Relaxed structures: Pbcn CaB2O4(001) on Pm-3m CsCl(110)

1 cell of CaB2O4(001) on 2 of CsCl(110), with [010] along [001]; the film is strained by −0.4% and −4.3% in the plane and +1.8% along its normal. The learned potential PET-MAD placed the film on the substrate, for up to three pairs of terminations. DFT then relaxed up to 6 Å on each side of the interface, with the rest of the substrate held and the rest of the film rigid, and the same atoms of each slab alone.

The interface (24 B, 12 Ca, 14 Cl, 14 Cs and 48 O atoms), relaxed in r2SCAN+rVV10:
112
Lattice="4.0925 0 0 0 11.5753 0 0 0 51.2" pbc="T T F"
Cs 0.004 0 6.895
Cl 2.047 2.89 6.915
Cs 0.004 5.787 6.895
Cl 2.047 8.677 6.915
Cl 2.044 0.001 9.761
Cs 0.008 2.9 9.783
Cl 2.044 5.788 9.761
Cs 0.008 8.688 9.783
Cs 0 0 12.694
Cl 2.046 2.894 12.694
Cs 0 5.788 12.694
Cl 2.046 8.681 12.694
Cl 2.046 0 15.588
Cs 0 2.894 15.588
Cl 2.046 5.788 15.588
Cs 0 8.681 15.588
Cs 0 0 18.482
Cl 2.046 2.894 18.482
Cs 0 5.788 18.482
Cl 2.046 8.681 18.482
Cl 2.034 0.013 21.385
Cl 2.041 5.767 21.394
Cs 4.087 8.68 21.369
Cs 0 2.887 21.467
Cl 2.035 8.661 24.198
Cs 4.064 5.821 24.256
Cs 4.062 11.517 24.258
Cl 2.046 2.902 24.462
O 0.017 9.696 26.982
O 1.782 11.178 27.033
O 3.789 7.246 27.069
B 3.399 8.512 27.13
B 1.379 9.916 27.125
O 2.075 8.77 27.513
Ca 3.706 0.494 27.965
Ca 1.657 6.428 28.05
O 0.056 2.921 28.29
O 2.102 3.967 28.305
B 1.414 2.787 28.545
B 3.459 4.092 28.563
O 1.859 1.614 28.969
O 3.906 5.258 29
O 3.739 11.088 30.002
O 1.679 7.298 30.138
B 2.122 8.528 30.347
B 0.082 9.875 30.309
O 3.487 8.692 30.464
O 1.437 9.714 30.534
Ca 1.844 0.538 31.055
Ca 3.875 6.275 31.101
O 3.513 3.908 31.75
O 1.469 2.887 31.771
B 0.103 2.715 31.867
B 2.149 4.081 31.887
O 3.76 1.476 32.024
O 1.711 5.314 32.074
O 3.904 7.307 33.183
O 1.857 11.116 33.183
B 3.469 8.53 33.415
B 1.423 9.891 33.412
O 2.106 8.706 33.572
O 0.062 9.715 33.561
Ca 3.754 0.53 34.172
Ca 1.711 6.317 34.18
O 0.062 2.916 34.785
O 2.112 3.928 34.787
B 1.425 2.744 34.94
B 3.474 4.104 34.94
O 1.856 1.518 35.168
O 3.902 5.331 35.169
O 1.7 7.303 36.297
O 3.745 11.116 36.287
B 2.135 8.527 36.518
B 0.089 9.892 36.519
O 3.496 8.708 36.675
O 1.451 9.712 36.674
Ca 1.847 0.528 37.282
Ca 3.892 6.316 37.287
O 1.447 2.915 37.901
O 3.492 3.926 37.889
B 2.13 4.103 38.047
B 0.085 2.741 38.05
O 3.747 1.515 38.272
O 1.7 5.33 38.281
O 3.904 7.307 39.4
O 1.857 11.116 39.4
B 3.454 8.537 39.56
O 0.043 9.727 39.642
B 1.408 9.885 39.559
O 2.09 8.697 39.685
Ca 3.768 0.487 40.385
Ca 1.722 6.354 40.394
O 0.064 2.914 40.979
O 2.11 3.928 40.994
B 1.424 2.742 41.139
B 3.471 4.1 41.141
O 1.858 1.514 41.375
O 3.905 5.329 41.373
O 1.677 7.457 42.447
O 3.721 10.931 42.422
B 2.123 8.571 42.993
B 0.076 9.825 42.984
O 3.467 8.677 43.334
O 1.42 9.724 43.328
Ca 1.927 0.586 43.45
Ca 3.971 6.232 43.462
O 3.893 1.441 44.243
O 3.623 3.904 44.198
B 0.209 2.697 44.266
O 1.579 2.905 44.261
B 2.255 4.114 44.273
O 1.845 5.371 44.271

The strained slab of Pbcn CaB2O4(001) alone (24 B, 12 Ca and 48 O atoms), relaxed in r2SCAN+rVV10:
84
Lattice="4.0925 0 0 0 11.5753 0 0 0 30.24" pbc="T T F"
O 4.025 9.752 6.516
O 3.747 7.294 6.622
B 3.342 8.551 6.638
B 1.294 9.966 6.659
O 1.701 11.222 6.692
O 1.983 8.775 6.854
Ca 3.668 0.497 7.457
Ca 1.619 6.432 7.461
O 0.091 2.928 7.586
O 2.136 3.98 7.577
B 1.436 2.833 7.937
B 3.482 4.083 7.919
O 1.888 1.735 8.513
O 3.932 5.195 8.467
O 3.734 11.103 9.503
O 1.678 7.303 9.56
B 2.117 8.53 9.796
B 0.075 9.884 9.782
O 3.481 8.697 9.925
O 1.433 9.716 9.984
Ca 1.832 0.561 10.534
Ca 3.876 6.272 10.543
O 3.517 3.916 11.23
O 1.473 2.894 11.347
B 0.104 2.725 11.374
B 2.154 4.091 11.384
O 3.757 1.483 11.499
O 1.718 5.332 11.527
O 3.89 7.307 12.646
O 1.843 11.115 12.646
B 3.455 8.53 12.878
B 1.41 9.891 12.875
O 2.092 8.706 13.036
O 0.048 9.715 13.024
Ca 3.741 0.529 13.636
Ca 1.697 6.316 13.644
O 0.048 2.916 14.248
O 2.099 3.928 14.25
B 1.411 2.744 14.403
B 3.46 4.104 14.404
O 1.842 1.518 14.631
O 3.888 5.33 14.633
O 1.686 7.302 15.761
O 3.731 11.116 15.75
B 2.121 8.527 15.982
B 0.075 9.892 15.983
O 3.483 8.707 16.138
O 1.438 9.712 16.138
Ca 1.833 0.528 16.745
Ca 3.878 6.316 16.751
O 1.433 2.915 17.365
O 3.479 3.925 17.353
B 0.071 2.741 17.514
B 2.116 4.103 17.511
O 3.733 1.514 17.736
O 1.687 5.329 17.745
O 3.89 7.307 18.863
O 1.843 11.115 18.863
B 3.44 8.537 19.024
B 1.395 9.885 19.023
O 2.076 8.697 19.148
O 0.029 9.727 19.106
Ca 3.754 0.487 19.849
Ca 1.708 6.354 19.858
O 0.05 2.914 20.443
O 2.096 3.928 20.458
B 1.411 2.741 20.602
B 3.458 4.099 20.604
O 1.844 1.513 20.838
O 3.891 5.328 20.836
O 1.663 7.457 21.91
O 3.707 10.931 21.885
B 0.062 9.825 22.448
B 2.109 8.571 22.456
O 3.453 8.676 22.797
O 1.406 9.723 22.791
Ca 1.913 0.586 22.913
Ca 3.958 6.231 22.925
O 3.879 1.441 23.706
B 0.195 2.697 23.729
O 1.565 2.905 23.725
O 3.61 3.904 23.662
B 2.241 4.114 23.736
O 1.831 5.37 23.734
